Relaxed structures: HfNbSe4

In HfNbSe4, a fraction x of the Hf atoms was replaced by Ti. Every composition used one cell of 12 atoms with 2 of these sites, and the atoms and the lattice relaxed.

HfNbSe4 (P2/m), relaxed in optPBE-vdW (VASP):
{"group": "P2/m", "cell": {"a": 6.327, "b": 3.637, "c": 6.363, "beta": 90.11}, "sites": [["Hf", "1a", 0, 0, 0], ["Nb", "1e", 0.5, 0.5, 0], ["Se", "2m", 0.338, 0, 0.2552], ["Se", "2n", 0.1717, 0.5, 0.7429]]}

HfNbSe4 (P2/m), relaxed in optB88-vdW (CP2K):
{"group": "P2/m", "cell": {"a": 6.295, "b": 3.639, "c": 6.329, "beta": 90.1}, "sites": [["Hf", "1a", 0, 0, 0], ["Nb", "1f", 0, 0.5, 0.5], ["Se", "2m", 0.2582, 0, 0.3369], ["Se", "2n", 0.2591, 0.5, 0.8296]]}

HfTiNb2Se8 (C2/m), relaxed in rVV10 (our DFT code):
{"group": "C2/m", "cell": {"a": 12.413, "b": 7.205, "c": 8.814, "beta": 134.75}, "sites": [["Hf", "2b", 0, 0.5, 0], ["Nb", "4f", 0.25, 0.25, 0.5], ["Se", "4i", 0.0344, 0, 0.329], ["Se", "4i", 0.0355, 0.5, 0.3374], ["Se", "8j", 0.2142, 0.2433, 0.1676], ["Ti", "2a", 0, 0, 0]]}

HfTiNb2Se8 (C2/m), relaxed in optPBE-vdW (VASP):
{"group": "C2/m", "cell": {"a": 12.473, "b": 7.175, "c": 8.893, "beta": 134.49}, "sites": [["Hf", "2b", 0, 0.5, 0], ["Nb", "4e", 0.25, 0.25, 0], ["Se", "4i", 0.038, 0, 0.7466], ["Se", "4i", 0.0389, 0.5, 0.7404], ["Se", "8j", 0.2111, 0.2435, 0.2545], ["Ti", "2a", 0, 0, 0]]}

HfTiNb2Se8 (C2/m), relaxed in HSE06+D3(BJ) (our DFT code):
{"group": "C2/m", "cell": {"a": 11.835, "b": 6.963, "c": 8.464, "beta": 134.34}, "sites": [["Hf", "2b", 0, 0.5, 0], ["Nb", "4f", 0.25, 0.25, 0.5], ["Se", "4i", 0.0296, 0, 0.3283], ["Se", "4i", 0.0313, 0.5, 0.3384], ["Se", "8j", 0.2192, 0.2422, 0.1681], ["Ti", "2a", 0, 0, 0]]}

HfTiNb2Se8 (C2/m), relaxed in optB88-vdW (CP2K):
{"group": "C2/m", "cell": {"a": 12.484, "b": 7.183, "c": 8.849, "beta": 134.79}, "sites": [["Hf", "2b", 0, 0.5, 0], ["Nb", "4e", 0.25, 0.25, 0], ["Se", "4i", 0.0363, 0, 0.7437], ["Se", "4i", 0.0372, 0.5, 0.7379], ["Se", "8j", 0.2115, 0.2438, 0.2564], ["Ti", "2a", 0, 0, 0]]}

TiNbSe4 (P2/m), relaxed in optB88-vdW (CP2K):
{"group": "P2/m", "cell": {"a": 6.141, "b": 3.539, "c": 6.274, "beta": 90.08}, "sites": [["Nb", "1e", 0.5, 0.5, 0], ["Se", "2m", 0.3283, 0, 0.2603], ["Se", "2n", 0.1618, 0.5, 0.7464], ["Ti", "1a", 0, 0, 0]]}
